Relaxed structures: Pmn21 WTe2(001) on P-3m1 MgI2(0001)

2 cells of WTe2(001) on 3 of MgI2(0001), with [110] along [1-100]; the film is strained by +2.9% and −0.7% in the plane and −1.4% along its normal. The learned potential PET-MAD placed the film on the substrate, for up to three pairs of terminations. DFT then relaxed up to 6 Å on each side of the interface, with the rest of the substrate held and the rest of the film rigid, and the same atoms of each slab alone.

The interface (18 I, 9 Mg, 16 Te and 8 W atoms), relaxed in r2SCAN+rVV10:
51
Lattice="0 7.1972 0 -6.233 -3.5986 0 0 0 44.8" pbc="T T F"
I -2.08 1.196 6.608
I -4.158 4.794 6.608
I -0.003 4.794 6.608
Mg -4.16 -0.006 8.262
Mg -2.083 3.593 8.262
Mg -0.005 7.192 8.262
I -4.16 2.395 9.923
I -0.005 2.395 9.923
I -2.083 5.993 9.923
I -4.155 -2.399 13.443
I -2.078 1.2 13.443
I 0 4.798 13.443
Mg -4.155 0 15.108
Mg 0 0 15.108
Mg -2.078 3.599 15.108
I -2.078 -1.2 16.774
I -4.155 2.399 16.774
I 0 2.399 16.774
I -2.105 1.188 20.306
I -4.183 4.781 20.3
I -0.02 4.78 20.306
Mg -4.191 -0.014 21.971
Mg -2.106 3.571 21.968
Mg -0.014 7.188 21.967
I -0.025 2.38 23.648
I -2.102 5.978 23.604
I -4.186 2.387 23.654
Te -3.724 -2.091 27.164
Te -0.593 -0.282 27.165
Te -3.737 1.547 27.776
Te -0.625 3.354 27.77
W -4.983 3.701 29.118
W -1.871 5.507 29.107
W -4.528 -0.68 29.337
W -1.401 1.125 29.339
Te -5.772 1.475 30.659
Te -2.651 3.278 30.661
Te -5.788 -2.086 31.293
Te -2.672 -0.288 31.287
Te -4.31 2.53 34.212
Te -1.194 4.33 34.212
Te -4.293 -1.097 34.848
Te -1.176 0.702 34.848
W -6.158 2.128 36.169
W -3.041 3.927 36.169
W -3.496 1.138 36.389
W -0.38 2.938 36.389
Te -5.364 -2.83 37.73
Te -2.247 -1.031 37.73
Te -5.342 0.742 38.348
Te -2.225 2.541 38.348

The strained slab of Pmn21 WTe2(001) alone (16 Te and 8 W atoms), relaxed in r2SCAN+rVV10:
24
Lattice="0 7.1972 0 -6.233 -3.5986 0 0 0 25.6" pbc="T T F"
Te -3.744 -2.088 7.167
Te -0.626 -0.289 7.168
Te -3.763 1.546 7.776
Te -0.649 3.346 7.775
W -5.009 3.7 9.117
W -1.895 5.5 9.115
W -4.551 -0.681 9.34
W -1.428 1.119 9.341
Te -5.797 1.474 10.663
Te -2.676 3.274 10.664
Te -5.813 -2.09 11.294
Te -2.697 -0.29 11.291
Te -4.347 2.563 14.257
Te -1.231 4.363 14.257
Te -4.33 -1.065 14.894
Te -1.213 0.735 14.894
W -6.195 2.161 16.214
W -3.078 3.96 16.214
W -3.533 1.171 16.435
W -0.417 2.97 16.435
Te -5.401 -2.798 17.776
Te -2.284 -0.998 17.776
Te -5.379 0.774 18.393
Te -2.262 2.574 18.393
